Relaxed structures from a DFT study of gaseous CF3CF=CHF; name: (Z)-1,2,3,3,3-pentafluoropropene

They can include metastable forms and fragments. An ion may have rearranged or come apart. Learned potentials proposed many of the starting structures.

The neutral form of the molecule with SMILES F/C=C(\F)C(F)(F)F (3 C, 5 F and 1 H atoms, singlet), relaxed in ωB97X-D3(BJ):
9
pbc="F F F"
F 2.449 0.631 0.542
C 1.275 0.006 0.551
C 0.278 0.406 -0.22
F 0.378 1.448 -1.046
C -1.072 -0.256 -0.254
F -1.361 -0.699 -1.486
F -2.04 0.601 0.1
F -1.114 -1.302 0.585
H 1.206 -0.836 1.226

The cation of the molecule with SMILES F/C=C(\F)C(F)(F)F (3 C, 5 F and 1 H atoms, charge +1, doublet), relaxed in ωB97X-D3(BJ):
9
pbc="F F F"
F 2.509 -0.382 0.241
C 1.266 -0.522 0.45
C 0.364 0.276 -0.296
F 0.831 1.099 -1.144
C -1.173 0.211 -0.145
F -1.687 -0.146 -1.305
F -1.603 1.404 0.214
F -1.457 -0.69 0.788
H 0.95 -1.25 1.196

The anion of the molecule with SMILES F/C=C(\F)C(F)(F)F (3 C, 5 F and 1 H atoms, charge -1, doublet), relaxed in ωB97X-D3(BJ):
9
pbc="F F F"
F 2.092 1.507 0.684
C 1.179 0.42 0.674
C 0.296 0.333 -0.4
F 0.841 0.102 -1.693
C -0.94 -0.437 -0.267
F -1.867 -0.165 -1.242
F -1.565 -0.218 0.919
F -0.818 -1.819 -0.349
H 0.782 0.278 1.674

The neutral form of the molecule with SMILES F/C=C(\F)[C](F)F (3 C, 4 F and 1 H atoms, doublet), relaxed in ωB97X-D3(BJ):
8
pbc="F F F"
F 2.392 0.213 0.101
C 1.185 -0.357 0.093
C 0.065 0.438 -0.038
F 0.216 1.764 -0.148
C -1.226 -0.034 -0.063
F -1.509 -1.319 0.035
F -2.291 0.727 -0.172
H 1.168 -1.432 0.192

The cation of the molecule with SMILES F/C=C(\F)[C](F)F (3 C, 4 F and 1 H atoms, charge +1, singlet), relaxed in ωB97X-D3(BJ):
8
pbc="F F F"
F 2.343 0.125 0.108
C 1.16 -0.351 0.084
C 0.086 0.491 -0.042
F 0.218 1.793 -0.148
C -1.209 -0.039 -0.054
F -1.447 -1.281 0.043
F -2.225 0.696 -0.161
H 1.075 -1.433 0.17

The anion of the molecule with SMILES F/C=C(\F)[C](F)F (3 C, 4 F and 1 H atoms, charge -1, singlet), relaxed in ωB97X-D3(BJ):
8
pbc="F F F"
F 2.389 0.154 0.208
C 1.1 -0.329 0.167
C 0.067 0.44 -0.17
F 0.287 1.766 -0.357
C -1.306 0.017 -0.516
F -1.395 -1.345 -0.09
F -2.169 0.686 0.409
H 1.027 -1.389 0.349

The neutral form of the molecule with SMILES F/C=[C]/C(F)(F)F (3 C, 4 F and 1 H atoms, doublet), relaxed in ωB97X-D3(BJ):
8
pbc="F F F"
F 2.641 -0.316 0.295
C 1.434 0.153 -0.029
C 0.325 -0.462 0.277
C -1.112 -0.192 0.064
F -1.775 -0.08 1.224
F -1.703 -1.164 -0.645
F -1.282 0.965 -0.613
H 1.472 1.095 -0.573

The anion of the molecule with SMILES F/C=[C]/C(F)(F)F (3 C, 4 F and 1 H atoms, charge -1, singlet), relaxed in ωB97X-D3(BJ):
8
pbc="F F F"
F 2.537 0.121 -0.849
C 1.164 -0.041 -0.616
C 0.607 0.328 0.51
C -0.83 0.089 0.581
F -1.186 -0.719 1.633
F -1.482 -0.519 -0.501
F -1.556 1.24 0.758
H 0.745 -0.499 -1.515
